Relaxed surfaces of CsBaYWO6 (F-43m)

Miller indices refer to the conventional cell with roughly a = 8.4 Å. A slab's termination, or an adsorbate's site, needn't be the most stable one. Unless it was free, the lattice is the bulk crystal's, which may come from another functional.

A (100) slab (3 Ba, 3 Cs, 18 O, 3 W and 3 Y atoms), relaxed in r2SCAN with the first 10 atoms held:
30
Lattice="5.9741 0 0 0 5.9741 0 0 0 27.1154" pbc="T T F"
O 2.987 2.987 12.414
Cs 2.987 0 12.589
Ba 0 2.987 12.589
O 0 0 12.764
W 0 0 14.701
O 1.37 1.37 14.701
O 4.604 1.37 14.701
Y 2.987 2.987 14.701
O 1.37 4.604 14.701
O 4.604 4.604 14.701
Cs 0 2.987 7.894
O 0 0 8.251
O 2.987 2.987 8.536
Ba 2.987 0 8.562
Y 0 0 10.309
W 2.987 2.987 10.379
O 1.622 1.617 10.465
O 4.352 1.617 10.465
O 1.622 4.357 10.465
O 4.352 4.357 10.465
O 0 0 16.786
Ba 2.987 0 16.774
Cs 0 2.987 16.851
O 2.987 2.987 16.975
W 2.987 2.987 18.78
Y 0 0 18.926
O 1.675 1.634 19.032
O 4.299 1.634 19.032
O 1.675 4.34 19.032
O 4.299 4.34 19.032

A (100) slab (6 Ba, 6 Cs, 36 O, 6 W and 6 Y atoms), relaxed in r2SCAN:
60
Lattice="8.4486 0 0 0 8.4486 0 0 0 29.0529" pbc="T T F"
Cs 6.336 6.336 7.989
O 4.462 0.137 8.427
O 8.21 4.087 8.427
Ba 6.336 2.112 8.669
O 6.36 0.004 10.218
W 0.05 4.23 10.202
O 6.313 4.22 10.218
W 4.174 8.443 10.202
O 2.331 0.072 10.292
O 4.267 2.011 10.303
O 8.406 2.214 10.303
O 1.894 4.152 10.292
O 8.344 6.136 10.262
O 4.329 6.537 10.262
Y 4.152 4.254 10.464
Y 0.072 8.419 10.464
O 8.348 4.229 12.213
O 4.325 8.444 12.213
Ba 6.336 6.336 12.295
Ba 2.112 2.112 12.404
Cs 6.336 2.112 12.437
Cs 2.112 6.336 12.382
O 4.167 4.23 12.586
O 0.057 8.443 12.586
W 0.026 0 14.526
O 1.971 0 14.526
Y 4.257 0 14.526
O 6.569 0 14.526
O 0.043 1.924 14.521
O 4.181 2.3 14.521
O 2.253 4.224 14.526
W 4.198 4.224 14.526
O 6.104 4.224 14.526
Y 8.416 4.224 14.526
O 4.181 6.149 14.532
O 0.043 6.524 14.532
O 0.057 0.006 16.467
O 4.167 4.218 16.467
Ba 2.112 6.336 16.649
Cs 6.336 6.336 16.616
Cs 2.112 2.112 16.671
O 4.325 0.004 16.84
Ba 6.336 2.112 16.758
O 8.348 4.22 16.84
Y 0.072 0.029 18.589
Y 4.152 4.195 18.589
O 8.406 6.235 18.75
O 4.267 6.438 18.75
O 4.329 1.912 18.791
O 8.344 2.312 18.791
O 6.313 4.229 18.835
O 1.894 4.296 18.761
O 2.331 8.377 18.761
O 6.36 8.444 18.835
W 4.174 0.005 18.851
W 0.05 4.219 18.851
Ba 6.336 6.336 20.384
O 8.21 4.361 20.626
O 4.462 8.312 20.626
Cs 6.336 2.112 21.063

A (110) slab (4 Ba, 4 Cs, 24 O, 4 W and 4 Y atoms), relaxed in r2SCAN:
40
Lattice="5.9741 0 0 0 8.4486 0 0 0 28.0811" pbc="T T F"
O 1.595 8.358 8.314
O 4.379 8.358 8.314
Cs 0 2.174 8.943
W 2.987 0.055 9.423
O 2.987 1.98 9.547
O 2.987 6.395 9.522
Ba 0 6.721 9.612
Y 2.987 4.273 9.831
O 1.601 0.011 10.998
O 4.373 0.011 10.998
O 1.344 4.165 11.09
O 4.63 4.165 11.09
Y 0 0.023 12.504
Ba 2.987 1.983 12.465
O 0 2.278 12.513
O 0 6.118 12.488
Cs 2.987 6.36 12.547
W 0 4.202 12.562
O 1.378 4.201 13.848
O 4.596 4.201 13.848
O 1.609 8.426 14.233
O 4.365 8.426 14.233
Cs 0 2.135 15.534
W 2.987 8.426 15.519
O 2.987 1.893 15.593
Y 2.987 4.247 15.577
Ba 0 6.207 15.616
O 2.987 6.502 15.568
O 1.643 8.389 16.991
O 4.331 8.389 16.991
O 1.386 4.235 17.083
O 4.588 4.235 17.083
Y 0 0.049 18.25
Ba 2.987 2.496 18.469
O 0 6.205 18.534
O 0 2.171 18.559
W 0 4.28 18.658
Cs 2.987 6.399 19.138
O 1.392 4.134 19.767
O 4.582 4.134 19.767

A (210) slab (6 Ba, 6 Cs, 36 O, 6 W and 6 Y atoms), relaxed in r2SCAN with the first 29 atoms held:
60
Lattice="8.4486 0 0 -4.2243 9.4458 0 0 0 28.4252" pbc="T T F"
Y 0 1.889 11.812
O 2.287 1.889 11.812
W 4.224 1.889 11.812
O 6.162 1.889 11.812
O 0 6.534 11.968
O 4.224 3.622 12.679
O 0 3.935 12.835
Cs -2.112 8.501 12.757
Ba 2.112 8.501 12.757
O 4.224 1.023 13.545
O -1.937 5.667 13.701
W 0 5.667 13.701
O 1.937 5.667 13.701
Y 4.224 5.667 13.701
O 0 0.866 13.857
Ba 2.112 2.834 14.646
Cs 6.336 2.834 14.646
O 0 7.4 14.568
O 4.224 7.713 14.724
O 0 4.801 15.434
W 0 0 15.59
O 1.937 0 15.59
Y 4.224 0 15.59
O 6.511 0 15.59
O 4.224 4.645 15.747
O 0 1.733 16.457
Ba -2.112 6.612 16.535
Cs 2.112 6.612 16.535
O 4.224 2.045 16.613
O 4.323 8.613 8.357
Cs 6.364 1.131 8.673
Ba 1.847 0.946 9.22
O 4.344 5.919 9.152
O 0.085 2.576 9.79
W 4.143 7.58 9.82
O -2.123 7.58 9.87
O 2.231 7.611 9.903
O 4.22 2.632 10.118
Y -0.036 7.629 10.159
Cs 2.063 4.641 10.469
Ba 5.983 4.718 10.78
O 4.267 0.097 10.949
O 4.236 9.237 10.95
O 4.227 6.639 11.714
Y -0.013 3.866 17.331
O 4.21 8.625 17.414
O 2.288 3.716 17.472
W 4.195 3.749 17.53
O 6.267 3.768 17.475
O -0.014 8.706 17.808
Ba 6.172 1.031 18.222
O 4.289 5.54 18.277
O 0.048 5.732 18.685
Cs 2.097 1.11 18.923
O 4.383 2.846 19.088
Y 4.186 7.379 19.145
O -1.983 7.545 19.095
W -0.012 7.465 19.277
O 1.943 7.803 19.315
O -0.148 7.836 20.961

A (311) slab (5 Ba, 5 Cs, 30 O, 5 W and 5 Y atoms), relaxed in r2SCAN with the first 16 atoms held:
50
Lattice="5.9741 0 0 -2.987 9.9069 0 0 0 29.1167" pbc="T T F"
Y 2.987 0.901 12.595
O 2.987 7.279 13.074
Ba 0 7.205 13.232
O 1.37 2.363 13.285
O 4.604 2.363 13.285
W 0 3.602 13.869
Cs 0 0 14.506
O -1.37 4.842 14.453
O 1.37 4.842 14.453
O 0 9.832 14.664
Y 2.987 6.304 15.143
O 0 2.776 15.621
Ba 2.987 2.702 15.779
O -1.37 7.767 15.832
O 1.37 7.767 15.832
W 0 9.006 16.416
O 2.988 2.074 7.518
Cs 0 9.007 8.913
W 2.988 3.018 8.967
O 1.486 3.988 9.11
O 4.489 3.987 9.11
O 2.987 9.057 9.677
Y 0 5.465 10.189
O 2.987 1.836 10.346
O -1.565 6.9 10.708
O 1.565 6.9 10.708
Ba 0 1.591 10.932
W 2.987 8.116 11.248
O -1.593 9.398 11.861
O 1.593 9.399 11.862
O 0 4.39 11.98
Cs 2.987 4.573 12.026
O 4.334 0.327 16.94
O 1.631 0.336 16.973
Cs 0.01 5.388 17.035
O 3.008 5.237 17.088
Y -0.044 1.723 17.707
O 4.227 3.113 18.246
O 0.022 8.172 18.158
O 1.504 3.294 18.328
Ba 3.078 8.279 18.612
W 2.954 4.387 18.981
O 1.88 5.884 19.489
O -1.397 5.323 19.584
O -0.077 1.024 19.668
Y -0.109 6.935 19.998
Cs 2.919 0.72 20.114
Ba -0.028 3.235 20.631
O 2.786 3.584 20.612
O -1.472 8.186 20.704
